Relaxed structures from a DFT study of B on Ga's site at the intrinsic stacking fault on (111) in GaP (F-43m)

They can include metastable forms, forms that only their symmetry keeps from distorting, and reference structures, such as a clean host or a free molecule. Many lattices were held, and may come from another functional. Learned potentials proposed many of the starting structures, and made any amorphous part.

A periodic cell with the fault and a point defect at one site (1 B, 95 Ga and 96 P atoms), relaxed in r2SCAN:
192
Lattice="11.5961 -6.695 0 0 13.3901 0 0 0 25.2799" pbc="T T T"
P 9.664 -3.348 2.346
P 0.024 0.014 2.288
P 3.841 0.014 2.288
P 7.729 0.003 2.341
P 1.933 3.319 2.288
P 5.798 3.347 2.346
P 9.667 3.348 2.341
P -0.001 6.691 2.341
P 3.867 6.691 2.341
P 7.733 6.698 2.341
P 1.933 10.043 2.345
P 5.794 10.043 2.341
Ga 7.729 -4.461 3.133
Ga 1.933 -1.109 3.12
Ga 5.779 -1.105 3.102
Ga 9.66 -1.116 3.133
Ga 0.006 2.228 3.12
Ga 3.86 2.228 3.12
Ga 7.733 2.234 3.133
Ga 1.933 5.557 3.102
Ga 5.801 5.579 3.133
Ga 9.683 5.59 3.102
Ga 0.002 8.924 3.133
Ga 3.864 8.924 3.133
P 7.729 -4.463 5.501
P 1.932 -1.113 5.491
P 5.788 -1.111 5.479
P 9.662 -1.115 5.501
P 0.002 2.23 5.491
P 3.863 2.23 5.491
P 7.732 2.232 5.501
P 1.932 5.567 5.479
P 5.799 5.579 5.501
P 9.673 5.584 5.48
P 0 8.924 5.501
P 3.865 8.924 5.501
Ga 9.665 -5.579 6.286
Ga 3.863 -2.23 6.285
Ga 7.723 -2.227 6.281
Ga 1.933 1.116 6.289
Ga 5.796 1.116 6.286
Ga 9.663 1.116 6.294
Ga 0 4.46 6.286
Ga 3.864 4.461 6.286
Ga 7.739 4.468 6.282
Ga 1.933 7.801 6.281
Ga 5.798 7.81 6.294
Ga 0.001 11.159 6.285
P 9.663 -5.58 8.656
P 3.865 -2.232 8.655
P 7.727 -2.23 8.653
P 1.933 1.115 8.658
P 5.798 1.115 8.656
P 9.663 1.116 8.663
P 0 4.463 8.656
P 3.864 4.463 8.656
P 7.734 4.465 8.653
P 1.933 7.806 8.653
P 5.798 7.81 8.663
P 0 11.158 8.655
Ga 9.662 -3.347 9.449
Ga 5.8 3.348 9.449
Ga 1.933 10.04 9.449
Ga 5.798 -3.347 9.456
Ga 0 0 9.454
Ga 3.866 -0.001 9.455
Ga 7.73 -0.001 9.457
Ga 1.933 3.347 9.455
Ga 9.663 3.349 9.457
Ga 0.001 6.694 9.456
Ga 3.864 6.694 9.457
Ga 7.732 6.694 9.458
P 5.801 -3.346 11.838
P 9.665 -3.348 11.831
P -0.001 -0.001 11.834
P 3.866 -0.001 11.835
P 7.731 -0.003 11.839
P 1.933 3.348 11.835
P 5.797 3.347 11.831
P 9.661 3.349 11.839
P 0.003 6.696 11.838
P 3.863 6.696 11.839
P 7.731 6.692 11.839
P 1.933 10.044 11.831
Ga 9.664 -5.579 12.635
Ga 3.865 -2.233 12.635
Ga 7.737 -2.236 12.643
Ga 1.933 1.115 12.63
Ga 5.798 1.117 12.635
Ga 9.664 1.115 12.632
Ga -0.001 4.463 12.635
Ga 3.866 4.462 12.635
Ga 7.725 4.459 12.643
Ga 1.933 7.817 12.643
Ga 5.798 7.811 12.632
Ga 0.001 11.158 12.635
P 3.869 -2.231 15.016
P 7.747 -2.24 15.027
P 1.934 1.116 15.009
P 5.8 1.114 15.016
P 9.664 1.116 15.011
P 0.002 4.465 15.016
P 3.865 4.465 15.016
P 7.717 4.455 15.027
P 11.595 4.464 15.016
P 1.933 7.829 15.027
P 5.799 7.811 15.011
P 9.663 7.809 15.016
Ga 9.683 -3.358 15.834
Ga 5.804 -3.348 15.806
Ga 0.002 0.001 15.802
Ga 3.865 0.001 15.803
Ga 7.735 -0.004 15.806
Ga 1.934 3.347 15.803
Ga 5.78 3.337 15.834
Ga 9.659 3.347 15.806
Ga 0.003 6.701 15.806
Ga 3.865 6.7 15.806
Ga 7.728 6.691 15.806
Ga 1.934 10.065 15.833
P 9.702 -3.369 18.214
P 5.808 -3.35 18.172
P 0 0 18.17
P 3.867 0 18.17
P 7.738 -0.005 18.173
P 1.934 3.349 18.17
P 5.762 3.327 18.214
P 9.656 3.345 18.173
P 0.003 6.704 18.172
P 3.864 6.704 18.173
P 7.725 6.69 18.173
P 1.934 10.086 18.214
Ga 7.743 -4.467 18.963
Ga 1.934 -1.056 19.022
Ga 5.801 -1.116 18.955
Ga 9.674 -1.122 18.963
Ga 0.052 2.203 19.023
Ga 3.816 2.203 19.022
Ga 7.721 2.228 18.963
Ga 1.934 5.582 18.955
Ga 5.79 5.573 18.964
Ga 9.663 5.579 18.955
Ga 0.003 8.939 18.963
Ga 3.865 8.939 18.963
P 7.778 -4.48 21.328
P 5.806 -1.119 21.32
P 9.702 -1.147 21.328
P 7.685 2.215 21.328
P 5.761 5.548 21.328
P 1.933 5.587 21.32
P 9.658 5.576 21.32
P 0.01 8.977 21.328
P 3.858 8.976 21.327
P 1.934 -0.839 21.417
P 0.24 2.094 21.418
P 3.627 2.094 21.417
Ga 9.748 -5.588 22.11
Ga 3.833 -2.154 22.11
Ga 7.744 -2.238 22.105
B 1.934 1.117 22.107
Ga 5.716 1.107 22.11
Ga 9.665 1.117 22.105
Ga 0.051 4.396 22.111
Ga 3.816 4.396 22.11
Ga 7.719 4.457 22.105
Ga 1.934 7.826 22.104
Ga 5.799 7.812 22.105
Ga 0.035 11.237 22.11
P 1.933 1.116 24.175
P 9.666 -5.578 24.47
P 3.865 -2.23 24.47
P 7.734 -2.233 24.471
P 5.797 1.116 24.47
P 9.664 1.116 24.469
P 0.002 4.461 24.47
P 3.865 4.461 24.47
P 7.729 4.462 24.471
P 1.933 7.814 24.47
P 5.798 7.811 24.469
P 0.002 11.16 24.47
Ga 0.039 0.023 25.18
Ga 3.827 0.023 25.18
Ga 1.934 3.302 25.18
Ga 5.799 -3.346 25.255
Ga 9.666 -3.348 25.26
Ga 7.731 -0.001 25.255
Ga 5.797 3.347 25.26
Ga 9.664 3.349 25.255
Ga 0.002 6.695 25.255
Ga 3.865 6.695 25.255
Ga 7.732 6.695 25.255
Ga 1.933 10.045 25.259

A periodic cell with the fault and a point defect at one site (1 B, 95 Ga and 96 P atoms), relaxed in r2SCAN:
192
Lattice="11.5961 -6.695 0 0 13.3901 0 0 0 25.2799" pbc="T T T"
P 0 0.001 2.052
P 5.8 -3.348 2.347
P 9.664 -3.349 2.346
P 3.863 0.001 2.346
P 7.731 0.001 2.345
P 1.931 3.346 2.346
P 5.796 3.347 2.347
P 9.665 3.35 2.346
P 0 6.698 2.347
P 3.865 6.696 2.346
P 7.733 6.696 2.346
P 1.931 10.045 2.346
Ga 7.733 -4.464 3.135
Ga 1.894 -1.093 3.057
Ga 5.797 -1.116 3.132
Ga 9.664 -1.115 3.131
Ga 0 2.187 3.057
Ga 3.863 2.231 3.135
Ga 7.73 2.233 3.131
Ga 1.932 5.58 3.132
Ga 5.799 5.579 3.132
Ga 9.702 5.602 3.057
Ga 0 8.93 3.135
Ga 3.866 8.929 3.132
P 1.909 -1.102 5.445
P 0 2.205 5.445
P 9.687 5.593 5.445
P 7.731 -4.463 5.501
P 5.796 -1.113 5.498
P 9.662 -1.119 5.498
P 3.865 2.232 5.501
P 7.734 2.233 5.498
P 1.934 5.576 5.498
P 5.8 5.582 5.498
P 0 8.928 5.501
P 3.862 8.928 5.498
Ga 9.669 -5.582 6.276
Ga 3.846 -2.22 6.259
Ga 7.728 -2.231 6.289
Ga 1.927 1.113 6.276
Ga 5.799 1.119 6.289
Ga 9.665 1.114 6.289
Ga 0 4.442 6.259
Ga 3.868 4.464 6.289
Ga 7.75 4.475 6.259
Ga 1.931 7.809 6.289
Ga 5.797 7.814 6.289
Ga 0 11.166 6.276
P 9.666 -5.58 8.646
P 3.856 -2.226 8.635
P 1.93 1.115 8.646
P 0 4.453 8.635
P 7.74 4.469 8.635
P 0 11.162 8.646
P 7.73 -2.231 8.656
P 5.799 1.117 8.656
P 9.664 1.115 8.656
P 3.867 4.464 8.656
P 1.932 7.81 8.656
P 5.797 7.812 8.656
Ga 5.79 -3.342 9.441
Ga 9.665 -3.349 9.446
Ga 0 0.001 9.449
Ga 3.863 0.001 9.446
Ga 1.932 3.346 9.446
Ga 5.806 3.352 9.441
Ga 9.665 3.35 9.446
Ga 0 6.687 9.441
Ga 7.734 6.696 9.446
Ga 1.931 10.045 9.446
Ga 7.731 0.001 9.452
Ga 3.866 6.696 9.453
P 5.795 -3.345 11.824
P 9.665 -3.347 11.828
P 0 0.001 11.829
P 3.865 0 11.828
P 7.731 0.001 11.831
P 1.931 3.348 11.828
P 5.801 3.35 11.824
P 9.663 3.349 11.828
P 0 6.692 11.824
P 3.865 6.696 11.832
P 7.731 6.694 11.828
P 1.933 10.044 11.828
Ga 9.663 -5.578 12.628
Ga 3.865 -2.231 12.633
Ga 7.729 -2.233 12.626
Ga 1.933 1.117 12.627
Ga 5.797 1.118 12.626
Ga 9.665 1.116 12.626
Ga 0 4.464 12.633
Ga 3.866 4.462 12.626
Ga 7.73 4.464 12.633
Ga 1.93 7.811 12.626
Ga 5.799 7.813 12.626
Ga 0 11.159 12.628
P 9.663 -5.578 15.008
P 3.869 -2.233 15.016
P 7.731 -2.232 15.006
P 1.933 1.117 15.008
P 5.797 1.117 15.006
P 9.664 1.118 15.006
P 0 4.468 15.016
P 3.865 4.463 15.007
P 7.727 4.462 15.016
P 1.932 7.813 15.006
P 5.799 7.812 15.006
P 0 11.159 15.008
Ga 5.805 -3.35 15.81
Ga 9.663 -3.347 15.804
Ga 0 0.001 15.798
Ga 3.866 0.001 15.804
Ga 7.731 0.001 15.798
Ga 1.934 3.348 15.804
Ga 5.792 3.345 15.81
Ga 9.664 3.348 15.804
Ga 0 6.703 15.81
Ga 3.866 6.696 15.798
Ga 7.731 6.696 15.804
Ga 1.932 10.043 15.804
P 5.813 -3.355 18.184
P 9.665 -3.345 18.173
P 0 0.001 18.166
P 3.866 -0.001 18.174
P 7.731 0.001 18.166
P 5.783 3.34 18.184
P 9.661 3.349 18.174
P 1.931 3.35 18.174
P 0 6.713 18.183
P 3.865 6.696 18.166
P 7.73 6.694 18.174
P 1.935 10.044 18.174
Ga 7.749 -4.473 18.989
Ga 1.932 -1.114 18.958
Ga 5.802 -1.119 18.961
Ga 9.665 -1.11 18.961
Ga 0 2.232 18.958
Ga 3.847 2.222 18.989
Ga 7.725 2.231 18.961
Ga 1.931 5.585 18.961
Ga 5.794 5.576 18.961
Ga 9.664 5.581 18.958
Ga 0 8.949 18.989
Ga 3.871 8.926 18.961
P 1.933 -1.115 21.326
P 5.805 -1.121 21.328
P 9.665 -1.106 21.328
P 0 2.233 21.326
P 7.722 2.229 21.328
P 1.931 5.589 21.328
P 5.791 5.574 21.328
P 9.662 5.58 21.326
P 3.874 8.925 21.328
P 7.768 -4.484 21.371
P 3.828 2.211 21.371
P 0 8.971 21.371
Ga 3.867 -2.232 22.111
Ga 7.74 -2.238 22.12
Ga 5.787 1.112 22.12
Ga 9.665 1.128 22.12
Ga 0 4.467 22.111
Ga 3.856 4.457 22.12
Ga 7.728 4.463 22.111
Ga 1.931 7.823 22.12
Ga 5.809 7.807 22.12
Ga 9.714 -5.608 22.179
Ga 1.882 1.087 22.179
Ga 0 11.218 22.179
P 7.769 -2.262 24.484
P 3.872 -2.235 24.476
P 5.751 1.099 24.484
P 9.671 1.165 24.484
P 3.827 4.433 24.484
P -0.001 4.472 24.476
P 7.723 4.46 24.476
P 5.844 7.794 24.484
P 1.924 7.861 24.484
P 9.903 -5.717 24.574
P 1.694 0.979 24.574
P 0 11.436 24.575
Ga 5.811 -3.354 25.261
Ga 9.713 -3.414 25.266
B 0.001 0.001 25.264
Ga 3.782 -0.009 25.266
Ga 7.731 0.001 25.262
Ga 1.882 3.281 25.267
Ga 5.785 3.341 25.261
Ga 9.697 3.425 25.266
Ga 0 6.711 25.261
Ga 3.865 6.696 25.262
Ga 7.814 6.686 25.266
Ga 1.9 10.121 25.266
